Relaxed structures from a DFT study of a free-standing (-201) film of 10 cation layers cut from θ (C2/m) Al2O3; indexed on a 11.8 × 2.9 × 5.6 Å cell, bare

They can include metastable forms, forms that only their symmetry keeps from distorting, and reference structures, such as a clean host or a free molecule. Many lattices were held, and may come from another functional. Learned potentials proposed many of the starting structures, and made any amorphous part.

A film (20 Al and 30 O atoms), relaxed in r2SCAN+rVV10:
50
Lattice="2.9037 0 0 1.4518 7.0778 0 0 0 35.3" pbc="T T F"
O 2.882 5.685 6.984
Al 1.43 4.936 7.494
O 2.882 0.89 7.634
O 1.43 3.248 7.787
Al 1.43 0.05 8.272
Al 2.882 2.411 8.592
O 1.431 5.942 9.141
O 1.43 1.423 9.642
O 2.884 3.784 9.906
Al 1.432 4.628 10.356
Al 1.431 1.355 11.394
O 2.883 2.148 11.985
O 1.432 4.537 12.145
O 2.884 6.822 12.106
Al 2.884 3.596 13.141
Al 1.432 6.184 13.122
O 1.432 2.949 14.127
O 2.884 5.264 14.12
O 2.885 0.54 14.314
Al 1.433 1.361 14.868
Al 2.885 5.115 15.906
O 1.433 5.939 16.44
O 1.433 1.223 16.654
O 2.885 3.547 16.689
Al 2.885 0.282 17.646
Al 1.433 2.879 17.654
O 2.884 1.938 18.646
O 2.885 6.692 18.612
O 1.433 4.3 18.86
Al 2.885 5.124 19.394
Al 2.881 1.798 20.432
O 1.429 2.618 20.986
O 2.881 0.209 21.172
O 2.881 4.973 21.18
Al 1.429 4.052 22.178
Al 2.881 6.64 22.159
O 2.88 3.414 23.194
O 1.428 5.699 23.155
O 1.428 1.01 23.315
Al 2.879 1.802 23.906
Al 1.428 5.607 24.944
O 2.88 6.451 25.394
O 2.879 1.734 25.659
O 1.428 4.293 26.159
Al 1.428 0.745 26.708
Al 2.879 3.107 27.028
O 4.331 6.987 27.513
O 1.427 2.266 27.667
Al 1.428 5.299 27.806
O 2.88 4.549 28.316
